Relaxed surfaces of CaLiAs (Pnma)

Miller indices refer to the conventional cell with roughly a = 7.2 Å, b = 4.3 Å, c = 7.9 Å. A slab's termination, or an adsorbate's site, needn't be the most stable one. Unless it was free, the lattice is the bulk crystal's, which may come from another functional.

A (210) slab (16 As, 16 Ca and 16 Li atoms), relaxed in r2SCAN:
48
Lattice="7.9062 0 0 0 11.2333 0 0 0 24.9007" pbc="T T F"
As 0.939 0.359 7.628
As 3.014 5.976 7.628
Ca 2.452 3.027 7.722
Ca 1.501 8.644 7.722
Li 0.62 5.608 8.283
Li 3.333 11.225 8.283
Li 7.301 2.184 8.422
Li 4.559 7.801 8.422
Ca 5.4 4.897 8.955
Ca 6.459 10.514 8.955
As 4.808 1.903 9.089
As 7.051 7.52 9.089
As 0.727 3.71 10.184
As 3.227 9.326 10.184
Ca 1.551 0.758 10.496
Ca 2.402 6.374 10.496
Li 3.415 3.144 10.925
Li 0.538 8.761 10.925
Li 4.505 0.15 11.154
Li 7.354 5.767 11.154
Ca 6.339 2.54 11.686
Ca 5.52 8.157 11.686
As 4.76 5.176 11.891
As 7.099 10.792 11.891
As 3.146 1.41 13.009
As 0.807 7.026 13.009
Ca 1.567 4.045 13.215
Ca 2.386 9.662 13.215
Li 0.552 0.819 13.747
Li 3.401 6.435 13.747
Li 4.491 3.441 13.975
Li 7.368 9.058 13.975
Ca 5.504 0.211 14.405
Ca 6.355 5.828 14.405
As 7.18 2.876 14.717
As 4.68 8.492 14.717
As 3.098 4.682 15.812
As 0.855 10.299 15.812
Ca 2.506 1.688 15.946
Ca 1.447 7.305 15.946
Li 0.606 4.401 16.478
Li 3.348 10.018 16.478
Li 7.286 0.977 16.617
Li 4.573 6.594 16.617
Ca 5.455 3.558 17.179
Ca 6.405 9.175 17.179
As 4.892 0.609 17.272
As 6.967 6.226 17.272

A (100) slab (8 As, 8 Ca and 8 Li atoms), relaxed in r2SCAN:
24
Lattice="4.3005 0 0 0 7.9062 0 0 0 29.25" pbc="T T F"
Ca 1.075 6.442 7.819
Li 1.075 3.18 8.455
As 3.225 4.861 8.911
As 1.075 0.788 9.452
Li 3.225 7.447 9.997
Ca 3.225 2.415 10.793
Ca 1.075 5.577 11.174
Li 1.075 0.571 12.106
As 3.225 7.062 12.733
As 1.075 3.164 12.905
Li 3.225 4.492 13.555
Ca 3.225 1.573 14.477
Ca 1.075 6.333 14.773
Li 1.075 3.414 15.695
As 3.225 4.742 16.345
As 1.075 0.844 16.517
Li 3.225 7.335 17.144
Ca 3.225 2.329 18.076
Ca 1.075 5.491 18.457
Li 1.075 0.459 19.253
As 3.225 7.118 19.798
As 1.075 3.045 20.339
Li 3.225 4.727 20.794
Ca 3.225 1.464 21.431

A (102) slab (12 As, 12 Ca and 12 Li atoms), relaxed in r2SCAN:
36
Lattice="4.3005 0 0 0 16.4727 0 0 0 25.3472" pbc="T T F"
Li 1.075 14.359 7.657
Ca 3.225 0.671 8.039
Li 3.225 7.712 8.191
Ca 3.225 4.406 8.911
As 3.225 14.381 8.866
As 1.075 6.342 9.047
As 1.075 2.037 9.254
As 3.225 10.003 9.482
Li 1.075 8.833 9.58
Ca 1.075 11.934 9.583
Ca 1.075 15.739 10.693
Li 3.225 2.033 10.895
Li 1.075 4.586 10.976
Ca 3.225 7.152 11.2
Li 3.225 13.788 11.64
As 3.225 4.279 12.234
Ca 3.225 10.461 12.284
As 1.075 12.726 12.605
As 3.225 16.425 12.742
Ca 1.075 2.218 13.063
As 1.075 8.399 13.113
Li 1.075 15.363 13.707
Ca 1.075 5.527 14.147
Li 3.225 8.092 14.371
Li 1.075 10.645 14.452
Ca 3.225 13.412 14.654
Ca 3.225 0.745 15.764
Li 3.225 3.845 15.767
As 1.075 2.675 15.865
As 3.225 10.641 16.093
As 3.225 6.336 16.3
Ca 1.075 8.272 16.436
As 1.075 14.77 16.481
Li 1.075 4.967 17.156
Ca 1.075 12.007 17.308
Li 3.225 14.791 17.69

A (001) slab (8 As, 8 Ca and 8 Li atoms), relaxed in r2SCAN:
24
Lattice="4.3005 0 0 0 7.2257 0 0 0 29.9898" pbc="T T F"
Ca 3.225 0.176 7.74
As 1.075 1.852 8.354
Li 1.075 4.402 8.526
Li 3.225 2.726 9.383
As 3.225 5.304 9.808
Ca 1.075 0.081 10.701
Ca 1.075 3.652 11.466
As 3.225 1.664 12.267
Li 3.225 6.139 12.477
Li 1.075 1.075 13.596
As 1.075 5.54 13.794
Ca 3.225 3.51 14.602
Ca 3.225 7.123 15.387
As 1.075 1.927 16.196
Li 1.075 4.688 16.394
Li 3.225 2.526 17.513
As 3.225 5.277 17.723
Ca 1.075 0.039 18.524
Ca 1.075 3.694 19.288
As 3.225 1.691 20.182
Li 3.225 6.339 20.607
Li 1.075 0.789 21.464
As 1.075 5.465 21.636
Ca 3.225 3.789 22.25

A (111) slab (16 As, 16 Ca and 16 Li atoms), relaxed in r2SCAN:
48
Lattice="8.4086 0 0 2.1994 8.7272 0 0 0 28.1746" pbc="T T F"
Li 2.139 5.246 7.639
Ca 6.894 4.142 7.891
Li 4.81 1.741 7.983
As 4.177 4.36 8.617
As 3.246 0.093 8.937
Ca 1.776 2.508 9.128
As 7.331 1.634 9.228
As 8.769 5.762 9.306
Ca 2.741 7.828 9.275
Li 7.894 8.307 9.542
Ca 5.749 6.271 10.469
Li 2.61 5.002 10.63
Ca 4.847 2.421 10.937
Li 8.071 3.713 10.874
Li 2.755 0.329 11.404
As 1.976 2.878 12.063
As 3.298 7.179 12.137
Ca 7.924 0.998 12.29
Ca 8.866 6.168 12.524
As 7.317 8.684 12.692
As 6.418 4.294 12.779
Li 5.696 6.831 13.507
Ca 3.565 4.627 13.832
Li 8.774 3.458 13.994
Li 5.844 2.139 14.181
Ca 2.644 0.971 14.343
Li 2.713 7.494 14.667
As 8.2 1.303 15.396
As 9.5 5.641 15.482
Ca 7.951 8.157 15.651
Ca 6.694 4.6 15.884
As 5.11 7.146 16.038
As 4.233 2.72 16.112
Li 3.454 5.269 16.771
Ca 1.362 3.177 17.238
Li 6.547 1.885 17.301
Li 3.599 0.596 17.545
Ca 2.66 8.054 17.706
Li 8.924 6.018 18.633
As 7.287 3.963 18.946
Ca 5.668 6.497 18.9
As 8.048 8.563 18.868
Ca 4.434 3.09 19.046
As 2.963 5.505 19.238
As 2.032 1.238 19.558
Li 1.399 3.856 20.192
Ca 7.724 1.456 20.284
Li 4.07 0.352 20.535
